Relaxed point defects in GeZn2Se4 (I-4)

Each is one defect in a periodic cell, named by the atoms that it adds and removes. Nearby atoms may have rearranged, and its site needn't be the most stable one. Unless it was free, the lattice is the bulk crystal's, which may come from another functional.

Se in place of one Zn atom (Ge8Se33Zn15, charge +2), relaxed in r2SCAN:
56
Lattice="-10.9691 0 0 0 -10.9691 0 -5.4846 -5.4846 11.123" pbc="T T T"
Ge -5.472 -5.482 0.001
Zn -2.776 -2.717 0.008
Ge -5.499 -0.011 0.001
Se -9.442 -9.817 1.37
Se -4.071 -9.767 1.472
Se -6.9 -6.711 1.451
Se -1.461 -6.699 1.46
Se -4.031 -4.271 1.471
Se -9.533 -4.245 1.483
Se -6.921 -1.245 1.469
Se -1.423 -1.232 1.464
Se -10.923 -8.248 2.73
Zn -5.483 -8.226 2.763
Zn -5.473 -2.76 2.805
Zn -10.969 -2.732 2.796
Se -9.466 -12.293 4.115
Se -4 -12.274 4.146
Se -12.688 -9.809 4.145
Se -7.002 -9.622 4.096
Se -4 -6.805 4.107
Se -9.302 -6.605 4.113
Se -7 -4.174 4.139
Se -12.497 -4.136 4.104
Ge -13.712 -13.701 5.592
Ge -8.245 -13.708 5.589
Zn -10.97 -11.01 5.583
Zn -5.533 -10.96 5.585
Ge -8.174 -8.208 5.588
Ge -2.822 -8.223 5.596
Zn -5.463 -5.469 5.589
Zn -11.013 -5.436 5.576
Se -6.812 -12.489 7.042
Se -9.674 -9.424 6.979
Se -12.269 -7.034 6.989
Se -9.672 -3.974 7.039
Se -4.159 -3.97 7.045
Se -12.289 -12.485 7.062
Se -4.209 -9.463 7.065
Se -6.779 -6.977 7.058
Zn -13.711 -10.958 8.349
Zn -8.244 -10.953 8.294
Zn -13.692 -5.502 8.3
Zn -8.246 -5.48 8.343
Se -12.199 -15.052 9.643
Se -15.196 -6.939 9.641
Se -6.71 -15.029 9.665
Se -15.247 -12.389 9.665
Se -9.716 -12.371 9.665
Se -12.187 -9.552 9.66
Se -6.765 -9.55 9.689
Se -9.748 -6.9 9.664
Zn -13.627 -13.635 11.034
Zn -8.304 -13.799 11.078
Ge -16.402 -10.901 11.094
Zn -13.679 -8.248 11.114
Ge -5.523 -5.566 11.058

Se in place of one Zn atom (Ge8Se33Zn15, charge +1, atomic moments summing to 0.7 μB), relaxed in r2SCAN:
56
Lattice="-10.9691 0 0 0 -10.9691 0 -5.4846 -5.4846 11.123" pbc="T T T"
Ge -5.495 -5.492 0.012
Zn -8.211 -2.774 0.012
Zn -2.782 -2.739 0.01
Se -9.419 -9.898 1.29
Se -1.517 -6.667 1.387
Se -4.08 -9.76 1.48
Se -6.92 -6.742 1.451
Se -9.56 -4.262 1.482
Se -4.052 -4.275 1.477
Se -6.909 -1.249 1.465
Se -1.427 -1.249 1.459
Se -10.688 -7.998 2.415
Zn -5.497 -8.228 2.796
Zn -10.973 -2.739 2.807
Zn -5.458 -2.728 2.806
Se -9.487 -12.279 4.128
Se -3.979 -12.265 4.141
Se -7.024 -9.626 4.124
Se -3.993 -6.822 4.127
Se -12.493 -4.15 4.127
Se -6.97 -4.131 4.127
Se -12.595 -9.726 4.169
Se -9.323 -6.614 4.273
Ge -13.719 -13.704 5.594
Ge -8.239 -13.696 5.58
Zn -11.003 -10.968 5.587
Zn -5.524 -10.963 5.583
Ge -2.792 -8.257 5.603
Ge -8.191 -8.214 5.639
Zn -5.469 -5.474 5.581
Zn -11.033 -5.449 5.639
Se -6.806 -12.489 7.045
Se -9.672 -9.441 7.029
Se -12.29 -7.039 7.035
Se -4.171 -3.972 7.046
Se -12.291 -12.497 7.065
Se -4.218 -9.472 7.069
Se -6.758 -6.982 7.079
Se -9.66 -3.948 7.054
Zn -13.732 -10.98 8.339
Zn -8.243 -10.965 8.31
Zn -13.704 -5.503 8.311
Zn -8.25 -5.492 8.326
Se -12.172 -15.06 9.616
Se -6.77 -9.514 9.647
Se -15.194 -6.969 9.627
Se -6.725 -15.054 9.657
Se -15.253 -12.385 9.675
Se -9.731 -12.374 9.671
Se -12.213 -9.569 9.669
Se -9.745 -6.911 9.663
Zn -13.644 -13.695 11.029
Ge -5.52 -5.59 11.045
Zn -8.307 -13.808 11.071
Ge -5.484 -10.889 11.073
Ge -10.977 -5.501 11.121

Zn in place of one Se atom (Ge8Se31Zn17, charge +2), loosely relaxed in r2SCAN:
56
Lattice="-10.9691 0 0 0 -10.9691 0 -5.4846 -5.4846 11.123" pbc="T T T"
Ge -10.656 -10.984 0.33
Se -6.911 -1.306 1.33
Se -4.061 -9.744 1.445
Se -1.472 -6.688 1.393
Se -6.885 -6.645 1.434
Se -9.547 -4.274 1.446
Se -4.05 -4.177 1.431
Se -1.422 -1.252 1.484
Zn -8.715 -10.901 2.308
Zn -5.479 -8.209 2.68
Zn -11.109 -2.862 2.703
Zn -5.456 -2.741 2.826
Zn -11.275 -7.831 3.121
Se -7.101 -9.611 3.976
Se -9.662 -12.353 4.128
Se -3.969 -12.265 4.075
Se -12.543 -9.604 4.062
Se -4.055 -6.789 4.071
Se -9.453 -6.7 4.096
Se -7.021 -4.121 4.064
Se -12.52 -4.211 4.155
Zn -5.501 -10.972 5.485
Zn -5.526 -5.462 5.549
Ge -8.192 -13.698 5.577
Zn -11.087 -10.891 5.585
Ge -8.312 -8.193 5.562
Ge -2.822 -8.182 5.554
Zn -10.98 -5.423 5.646
Ge -2.787 -2.753 5.567
Se -12.309 -12.483 7.003
Se -6.798 -12.415 6.978
Se -9.7 -9.45 7.003
Se -4.241 -9.435 6.975
Se -12.332 -7.001 7.015
Se -6.814 -7.02 6.985
Se -4.234 -3.96 7.02
Se -9.581 -3.959 7.067
Zn -13.757 -10.953 8.248
Zn -8.249 -10.96 8.325
Zn -13.831 -5.548 8.308
Zn -8.077 -5.437 8.432
Se -12.283 -15.063 9.608
Se -15.274 -12.364 9.61
Se -12.199 -9.579 9.58
Se -6.748 -9.528 9.627
Se -9.732 -6.842 9.62
Se -9.716 -12.4 9.659
Se -15.273 -6.927 9.689
Se -6.519 -15.106 9.854
Zn -13.416 -13.316 10.778
Zn -13.778 -8.333 10.967
Ge -10.944 -16.38 11.058
Zn -8.154 -13.774 11.053
Ge -10.908 -10.914 11.081
Ge -5.507 -10.926 11.097
Zn -8.2 -8.158 11.087

Zn in place of one Se atom (Ge8Se31Zn17, charge +4), loosely relaxed in r2SCAN:
56
Lattice="-10.9691 0 0 0 -10.9691 0 -5.4846 -5.4846 11.123" pbc="T T T"
Se -6.867 -1.363 1.319
Se -1.472 -6.758 1.36
Se -6.897 -6.632 1.445
Se -1.46 -1.174 1.439
Se -4.049 -9.746 1.452
Se -9.56 -4.312 1.471
Se -4.024 -4.232 1.49
Zn -5.372 -8.097 2.633
Zn -11.056 -2.823 2.638
Zn -5.422 -2.773 2.859
Zn -7.943 -11.195 3.078
Zn -11.303 -7.842 3.15
Se -3.976 -12.235 4.089
Se -12.566 -9.616 4.092
Se -9.432 -6.731 4.06
Se -3.991 -6.74 4.103
Se -12.518 -4.138 4.074
Se -7.04 -4.127 4.075
Se -9.671 -12.348 4.187
Se -6.832 -9.47 4.195
Ge -2.766 -13.687 5.544
Zn -5.52 -5.452 5.538
Zn -11.001 -5.426 5.537
Ge -8.197 -13.73 5.614
Zn -5.395 -10.997 5.649
Zn -11.118 -10.848 5.641
Ge -8.342 -8.167 5.613
Ge -2.822 -8.182 5.584
Se -12.321 -12.47 7.028
Se -6.817 -12.447 7.035
Se -9.709 -9.434 7.041
Se -12.287 -6.983 6.987
Se -6.841 -6.977 6.996
Se -9.721 -3.905 7.015
Se -4.229 -3.917 6.986
Se -4.21 -9.4 7.076
Zn -8.337 -5.495 8.219
Zn -13.726 -5.421 8.155
Zn -13.738 -10.941 8.306
Zn -8.253 -10.94 8.337
Se -12.235 -15.044 9.589
Se -6.744 -15.043 9.561
Se -15.275 -12.394 9.612
Se -9.771 -12.347 9.641
Se -12.196 -9.526 9.612
Se -15.134 -6.904 9.609
Se -9.78 -6.879 9.644
Se -6.747 -9.525 9.657
Zn -13.355 -13.274 10.731
Ge -5.841 -5.843 10.72
Zn -8.288 -13.734 11.046
Ge -10.944 -16.362 11.059
Ge -5.515 -10.967 11.097
Ge -10.93 -10.886 11.111
Zn -13.795 -8.408 11.051
Zn -8.308 -8.252 11.08

Zn in place of one Se atom (Ge8Se31Zn17, charge -2), relaxed in r2SCAN:
56
Lattice="-10.9691 0 0 0 -10.9691 0 -5.4846 -5.4846 11.123" pbc="T T T"
Ge -5.561 -10.919 0.003
Ge -5.478 -5.554 0.027
Zn -8.561 -8.214 0.484
Se -1.605 -1.299 1.295
Se -4.076 -9.728 1.449
Se -1.338 -6.776 1.434
Se -9.601 -4.188 1.442
Se -6.981 -1.236 1.425
Se -6.896 -6.68 1.549
Se -4.116 -4.27 1.488
Zn -9.488 -10.181 1.763
Zn -10.557 -8.095 2.584
Zn -11.062 -2.575 2.654
Zn -5.442 -8.187 2.794
Zn -5.552 -2.751 2.856
Se -9.628 -11.811 3.566
Se -12.365 -9.412 3.966
Se -3.944 -12.291 4.073
Se -6.911 -9.624 4.134
Se -4.001 -6.73 4.133
Se -12.341 -4.13 4.098
Se -9.362 -6.709 4.192
Se -7.034 -4.047 4.208
Zn -10.984 -10.883 5.349
Ge -13.664 -8.16 5.511
Ge -13.65 -2.752 5.516
Ge -8.451 -13.477 5.647
Zn -5.462 -11.036 5.6
Ge -8.182 -8.226 5.588
Zn -5.55 -5.397 5.569
Zn -10.889 -5.419 5.666
Se -12.195 -12.44 6.901
Se -4.053 -9.523 6.94
Se -9.625 -9.529 6.966
Se -12.263 -6.967 7.015
Se -6.745 -7.035 7.049
Se -4.101 -3.949 7.006
Se -6.659 -12.476 7.132
Se -9.671 -4.101 7.245
Zn -13.661 -11.054 8.312
Zn -8.175 -11.039 8.304
Zn -8.229 -5.591 8.397
Zn -13.734 -5.522 8.362
Se -15.227 -7.102 9.475
Se -6.678 -15.18 9.658
Se -9.699 -12.44 9.694
Se -12.183 -9.639 9.663
Se -6.806 -9.539 9.659
Se -9.89 -6.92 9.674
Se -15.183 -12.401 9.759
Se -12.519 -14.984 9.908
Zn -13.731 -8.265 11.026
Zn -8.124 -13.802 11.071
Ge -5.515 -10.924 11.093
Zn -8.383 -8.286 11.082
Ge -16.333 -5.672 11.11

Zn in place of one Se atom (Ge8Se31Zn17, charge +3, atomic moments summing to 0.6 μB), loosely relaxed in r2SCAN:
56
Lattice="-10.9691 0 0 0 -10.9691 0 -5.4846 -5.4846 11.123" pbc="T T T"
Se -6.876 -1.37 1.304
Se -4.052 -9.746 1.447
Se -1.477 -6.739 1.363
Se -6.904 -6.63 1.437
Se -9.566 -4.284 1.439
Se -4.028 -4.216 1.449
Se -1.473 -1.189 1.43
Zn -5.381 -8.105 2.612
Zn -11.109 -2.808 2.6
Zn -5.42 -2.783 2.841
Zn -7.982 -11.186 3.032
Zn -11.296 -7.847 3.125
Se -3.979 -12.252 4.088
Se -12.558 -9.622 4.07
Se -9.439 -6.73 4.057
Se -4.006 -6.75 4.096
Se -12.512 -4.154 4.078
Se -7.032 -4.135 4.073
Se -9.676 -12.365 4.179
Se -6.85 -9.479 4.17
Zn -11 -5.423 5.546
Ge -2.77 -2.742 5.544
Zn -5.413 -11.013 5.625
Zn -11.115 -10.857 5.63
Ge -8.338 -8.163 5.61
Ge -2.811 -8.189 5.566
Zn -5.527 -5.459 5.553
Ge -8.201 -2.773 5.61
Se -12.32 -12.48 7.014
Se -6.82 -12.449 7.019
Se -9.704 -9.444 7.03
Se -4.206 -9.416 7.048
Se -12.299 -6.979 6.978
Se -6.843 -6.989 7.008
Se -9.688 -3.942 7.024
Se -4.217 -3.945 6.998
Zn -13.799 -5.522 8.241
Zn -13.736 -10.955 8.296
Zn -8.257 -10.963 8.338
Zn -8.274 -5.489 8.316
Se -12.269 -15.073 9.597
Se -6.749 -15.043 9.598
Se -15.272 -12.395 9.609
Se -9.778 -12.366 9.647
Se -12.22 -9.529 9.606
Se -6.749 -9.533 9.635
Se -15.286 -6.927 9.583
Se -9.785 -6.894 9.642
Zn -13.376 -13.303 10.75
Zn -8.242 -13.754 11.02
Zn -13.863 -8.338 10.964
Ge -10.939 -16.37 11.055
Ge -5.518 -10.96 11.086
Ge -10.938 -10.882 11.091
Zn -8.233 -8.192 11.084
Ge -5.489 -5.477 11.078

Zn in place of one Ge atom (Ge7Se32Zn17, charge -2), relaxed in r2SCAN:
56
Lattice="-10.9691 0 0 0 -10.9691 0 -5.4846 -5.4846 11.123" pbc="T T T"
Zn -10.966 -10.96 0.015
Ge -5.487 -10.969 0.004
Zn -8.274 -8.283 0.044
Ge -5.488 -5.484 0.005
Ge -0.004 -5.483 0.002
Zn -2.707 -2.69 0.048
Se -6.913 -6.721 1.444
Se -1.425 -6.721 1.45
Se -6.91 -1.246 1.449
Se -9.489 -9.714 1.508
Se -4.062 -9.733 1.462
Se -9.543 -4.251 1.451
Se -4.059 -4.26 1.452
Se -1.476 -1.256 1.495
Zn -10.89 -8.226 2.701
Zn -5.496 -8.23 2.749
Zn -11.04 -2.732 2.699
Zn -5.481 -2.745 2.746
Se -9.485 -12.317 4.076
Se -4.005 -12.304 4.117
Se -12.454 -9.605 4.079
Se -6.982 -9.627 4.121
Se -9.461 -6.789 4.124
Se -4.006 -6.816 4.122
Se -12.48 -4.167 4.121
Se -6.973 -4.148 4.122
Zn -10.974 -10.972 5.514
Ge -8.248 -13.706 5.56
Zn -5.493 -10.968 5.558
Ge -13.698 -8.23 5.562
Ge -8.223 -8.21 5.576
Zn -10.972 -5.481 5.557
Zn -5.481 -5.477 5.6
Ge -2.753 -2.755 5.567
Se -12.292 -12.461 7.008
Se -6.806 -12.474 7.008
Se -9.646 -9.49 7.003
Se -4.156 -9.478 7.005
Se -12.266 -6.998 7.006
Se -9.668 -3.978 7.005
Se -6.821 -6.975 7.05
Se -4.134 -3.994 7.05
Zn -8.223 -10.987 8.349
Zn -13.705 -10.955 8.355
Zn -13.717 -5.557 8.406
Zn -8.212 -5.41 8.403
Se -6.741 -14.991 9.632
Se -15.207 -6.934 9.625
Se -12.208 -15.034 9.673
Se -15.208 -12.373 9.666
Se -9.732 -12.38 9.684
Se -12.205 -9.55 9.679
Se -6.744 -9.558 9.67
Se -9.737 -6.895 9.668
Zn -8.175 -13.759 11.068
Zn -13.77 -8.184 11.053

Zn in place of one Ge atom (Ge7Se32Zn17, charge -1, atomic moments summing to 0.7 μB), relaxed in r2SCAN:
56
Lattice="-10.9691 0 0 0 -10.9691 0 -5.4846 -5.4846 11.123" pbc="T T T"
Zn -10.976 -10.963 0.015
Ge -5.483 -10.967 0.006
Zn -8.278 -8.282 0.049
Ge -10.97 -5.482 0.01
Zn -2.696 -2.688 0.053
Se -6.913 -6.718 1.444
Se -9.482 -9.739 1.527
Se -4.065 -9.725 1.463
Se -1.418 -6.716 1.465
Se -9.544 -4.25 1.463
Se -4.058 -4.259 1.45
Se -6.9 -1.243 1.459
Se -1.486 -1.229 1.52
Zn -10.898 -8.239 2.714
Zn -11.034 -2.724 2.705
Zn -5.496 -8.225 2.756
Zn -5.482 -2.753 2.753
Se -9.481 -12.31 4.082
Se -4.01 -12.301 4.118
Se -12.463 -9.619 4.082
Se -6.988 -9.635 4.115
Se -9.457 -6.788 4.112
Se -3.999 -6.81 4.112
Se -12.488 -4.163 4.107
Se -6.976 -4.16 4.12
Zn -10.974 -10.973 5.521
Zn -10.975 -5.48 5.538
Zn -5.494 -10.969 5.564
Ge -13.702 -8.232 5.556
Ge -8.226 -8.212 5.569
Zn -5.476 -5.482 5.592
Ge -2.75 -2.751 5.564
Ge -8.244 -2.739 5.555
Se -12.291 -12.471 7.011
Se -6.804 -12.482 7.015
Se -9.648 -9.48 7.005
Se -4.165 -9.465 7.011
Se -12.256 -7.005 6.996
Se -6.812 -6.983 7.045
Se -9.679 -3.971 6.996
Se -4.148 -3.987 7.047
Zn -13.72 -10.972 8.332
Zn -8.214 -10.971 8.331
Zn -13.707 -5.551 8.342
Zn -8.222 -5.42 8.343
Se -12.23 -15.044 9.676
Se -6.782 -15.014 9.663
Se -15.22 -12.39 9.674
Se -9.727 -12.379 9.668
Se -12.214 -9.559 9.666
Se -6.727 -9.539 9.675
Se -15.162 -6.908 9.666
Se -9.713 -6.888 9.676
Zn -8.193 -13.724 11.093
Ge -10.972 -10.97 11.113
Zn -13.735 -8.207 11.088

Ge in place of one Se atom (Ge9Se31Zn16, charge -2), loosely relaxed in r2SCAN:
56
Lattice="-10.9691 0 0 0 -10.9691 0 -5.4846 -5.4846 11.123" pbc="T T T"
Ge -10.935 -5.532 0.002
Ge -5.486 -5.522 0.022
Ge -10.989 -10.979 0.106
Zn -8.138 -8.517 0.255
Se -1.602 -1.33 1.339
Se -4.039 -9.735 1.447
Se -6.865 -1.26 1.413
Se -6.886 -6.749 1.486
Se -1.44 -6.698 1.452
Se -4.068 -4.291 1.473
Se -9.557 -4.226 1.459
Ge -9.632 -9.794 1.708
Zn -10.967 -2.561 2.647
Zn -11.015 -8.22 2.816
Zn -5.411 -8.183 2.794
Zn -5.507 -2.784 2.801
Se -9.504 -11.718 3.453
Se -3.993 -12.303 4.11
Se -12.612 -9.529 4.125
Se -12.324 -4.071 4.113
Se -7.02 -4.105 4.127
Se -6.894 -9.587 4.152
Se -9.509 -6.773 4.174
Se -3.99 -6.747 4.182
Zn -10.936 -10.889 5.3
Ge -13.658 -13.694 5.541
Ge -8.474 -13.524 5.458
Zn -5.492 -11.03 5.639
Ge -8.212 -8.194 5.569
Zn -5.548 -5.387 5.56
Ge -2.818 -8.202 5.66
Zn -10.936 -5.44 5.689
Se -12.197 -12.407 6.906
Se -9.628 -9.526 6.948
Se -6.784 -12.546 7.024
Se -6.772 -6.996 7.033
Se -4.106 -3.948 7.015
Se -4.179 -9.526 7.11
Se -12.311 -6.994 7.073
Se -9.615 -4.035 7.13
Zn -8.174 -11.037 8.273
Zn -13.686 -11.07 8.361
Zn -13.727 -5.488 8.397
Zn -8.216 -5.526 8.371
Se -6.704 -9.621 9.639
Se -9.759 -6.975 9.632
Se -6.729 -15.084 9.673
Se -12.179 -15.045 9.675
Se -9.722 -12.384 9.664
Se -12.212 -9.6 9.675
Se -15.246 -6.912 9.665
Se -15.114 -12.5 9.798
Zn -8.273 -8.356 11.041
Zn -8.186 -13.724 11.091
Zn -13.726 -8.232 11.084
Ge -10.925 -5.514 11.093

Ge in place of one Se atom (Ge9Se31Zn16, charge -1, atomic moments summing to 0.5 μB), loosely relaxed in r2SCAN:
56
Lattice="-10.9691 0 0 0 -10.9691 0 -5.4846 -5.4846 11.123" pbc="T T T"
Zn -8.142 -8.341 0.034
Ge -10.945 -5.545 0.023
Ge -5.458 -5.46 0.006
Ge -10.87 -10.935 0.089
Se -4.081 -9.736 1.446
Se -6.88 -6.691 1.428
Se -1.449 -1.269 1.421
Se -6.951 -1.214 1.401
Se -1.387 -6.772 1.488
Se -9.546 -4.243 1.454
Se -4.046 -4.219 1.46
Ge -9.421 -9.676 1.577
Zn -10.993 -2.714 2.743
Zn -5.506 -2.71 2.744
Zn -5.485 -8.192 2.753
Zn -10.912 -8.309 2.863
Se -4.001 -12.279 4.093
Se -9.48 -12.243 4.061
Se -12.535 -9.618 4.137
Se -6.998 -9.601 4.101
Se -3.999 -6.791 4.121
Se -12.469 -4.145 4.113
Se -7.007 -4.135 4.069
Se -9.495 -6.764 4.167
Ge -8.253 -13.694 5.537
Zn -10.994 -10.95 5.533
Zn -5.508 -10.965 5.549
Zn -5.514 -5.455 5.544
Ge -8.232 -8.193 5.577
Ge -2.798 -8.227 5.599
Zn -10.998 -5.462 5.611
Ge -2.763 -2.739 5.552
Se -12.299 -12.471 7.003
Se -6.799 -12.487 6.999
Se -9.642 -9.476 7.01
Se -4.211 -9.484 7.05
Se -12.317 -7.002 7.035
Se -6.803 -6.973 7.034
Se -9.656 -3.952 7.033
Se -4.172 -3.98 7.014
Zn -13.731 -10.989 8.348
Zn -8.209 -10.989 8.321
Zn -13.738 -5.503 8.368
Zn -8.222 -5.457 8.361
Se -12.143 -15.037 9.578
Se -15.263 -6.925 9.62
Se -9.727 -6.923 9.649
Se -6.715 -15.062 9.676
Se -15.18 -12.427 9.689
Se -9.705 -12.374 9.687
Se -12.204 -9.559 9.65
Se -6.707 -9.611 9.678
Zn -13.755 -8.229 11.048
Zn -8.179 -13.736 11.114
Zn -8.193 -8.239 11.098
Ge -10.968 -5.486 11.081

Ge in place of one Zn atom (Ge9Se32Zn15, charge +2), loosely relaxed in r2SCAN:
56
Lattice="-10.9691 0 0 0 -10.9691 0 -5.4846 -5.4846 11.123" pbc="T T T"
Ge -5.485 -5.478 0.012
Zn -8.203 -2.754 -0.001
Zn -2.776 -2.73 0.001
Ge -5.499 -0.004 0.006
Se -4.068 -9.764 1.482
Se -9.559 -9.712 1.51
Se -1.406 -6.757 1.497
Se -6.911 -6.706 1.475
Se -4.051 -4.256 1.47
Se -9.523 -4.249 1.482
Se -6.935 -1.222 1.463
Se -1.443 -1.242 1.477
Ge -10.96 -8.222 2.784
Zn -5.489 -8.23 2.758
Zn -10.966 -2.741 2.784
Zn -5.489 -2.733 2.78
Se -9.45 -12.302 4.095
Se -3.975 -12.279 4.102
Se -6.986 -9.658 4.092
Se -12.44 -9.623 4.067
Se -9.495 -6.822 4.076
Se -3.997 -6.791 4.085
Se -7 -4.165 4.102
Se -12.497 -4.146 4.088
Ge -2.751 -13.703 5.564
Zn -10.894 -11.016 5.587
Zn -5.497 -11.003 5.555
Ge -8.193 -8.297 5.59
Ge -2.781 -8.155 5.58
Zn -5.48 -5.454 5.556
Zn -11.05 -5.436 5.581
Ge -8.222 -2.75 5.567
Se -12.282 -12.466 7.007
Se -6.798 -12.499 7.033
Se -9.662 -9.453 7.038
Se -4.147 -9.478 6.986
Se -12.281 -7.002 7.036
Se -6.812 -6.99 7
Se -9.656 -3.997 7.001
Se -4.173 -3.959 7.024
Zn -13.686 -10.963 8.34
Zn -8.228 -10.996 8.327
Zn -13.724 -5.463 8.328
Zn -8.247 -5.494 8.334
Se -12.226 -15.036 9.676
Se -6.72 -15.029 9.661
Se -15.227 -12.388 9.663
Se -9.727 -12.384 9.687
Se -6.75 -9.567 9.692
Se -12.195 -9.548 9.664
Se -15.208 -6.889 9.689
Se -9.753 -6.895 9.661
Zn -8.289 -13.793 11.094
Zn -13.662 -13.646 11.092
Ge -16.392 -10.923 11.109
Ge -5.551 -5.528 11.106
